Relaxed crystal structures

BiTe (R-3m), relaxed in r2SCAN:
{"group": "R-3m", "cell": {"a": 4.362, "c": 65.45}, "sites": [["Te", "3a", 0, 0, 0], ["Bi", "6c", 0, 0, 0.3015], ["Te", "6c", 0, 0, 0.3917], ["Te", "6c", 0, 0, 0.1061], ["Bi", "6c", 0, 0, 0.1999], ["Bi", "3b", 0, 0, 0.5]]}

BiTe (R-3m), relaxed in r2SCAN:
{"group": "R-3m", "cell": {"a": 4.406, "c": 128.097}, "sites": [["Te", "6c", 0, 0, 0.6794], ["Bi", "6c", 0, 0, 0.0261], ["Te", "6c", 0, 0, 0.3755], ["Bi", "6c", 0, 0, 0.725], ["Te", "6c", 0, 0, 0.0717], ["Te", "6c", 0, 0, 0.4299], ["Bi", "6c", 0, 0, 0.7769], ["Te", "6c", 0, 0, 0.1258], ["Bi", "6c", 0, 0, 0.4767], ["Bi", "6c", 0, 0, 0.8238]]}

BiTe (C2/m), relaxed in r2SCAN:
{"group": "C2/m", "cell": {"a": 7.789, "b": 4.446, "c": 42.114, "beta": 96.27}, "sites": [["Te", "4i", 0.187, 0, 0.0383], ["Bi", "4i", 0.5423, 0, 0.0784], ["Te", "4i", 0.9035, 0, 0.1269], ["Bi", "4i", 0.2625, 0, 0.1755], ["Te", "4i", 0.6191, 0, 0.2156], ["Te", "4i", 0.9689, 0, 0.2904], ["Bi", "4i", 0.3085, 0, 0.331], ["Te", "4i", 0.6827, 0, 0.3786], ["Bi", "4i", 0.9799, 0, 0.4304], ["Bi", "4i", 0.3528, 0, 0.4724]]}

BiTe (R-3m), relaxed in r2SCAN:
{"group": "R-3m", "cell": {"a": 4.403, "c": 205.584}, "sites": [["Te", "6c", 0, 0, 0.6745], ["Bi", "6c", 0, 0, 0.0162], ["Te", "6c", 0, 0, 0.3595], ["Bi", "6c", 0, 0, 0.703], ["Te", "6c", 0, 0, 0.0447], ["Te", "6c", 0, 0, 0.3928], ["Bi", "6c", 0, 0, 0.7349], ["Te", "6c", 0, 0, 0.0773], ["Te", "6c", 0, 0, 0.4243], ["Bi", "6c", 0, 0, 0.766], ["Te", "6c", 0, 0, 0.1099], ["Bi", "6c", 0, 0, 0.4528], ["Te", "6c", 0, 0, 0.7947], ["Bi", "6c", 0, 0, 0.1412], ["Bi", "6c", 0, 0, 0.4827], ["Bi", "6c", 0, 0, 0.8293]]}
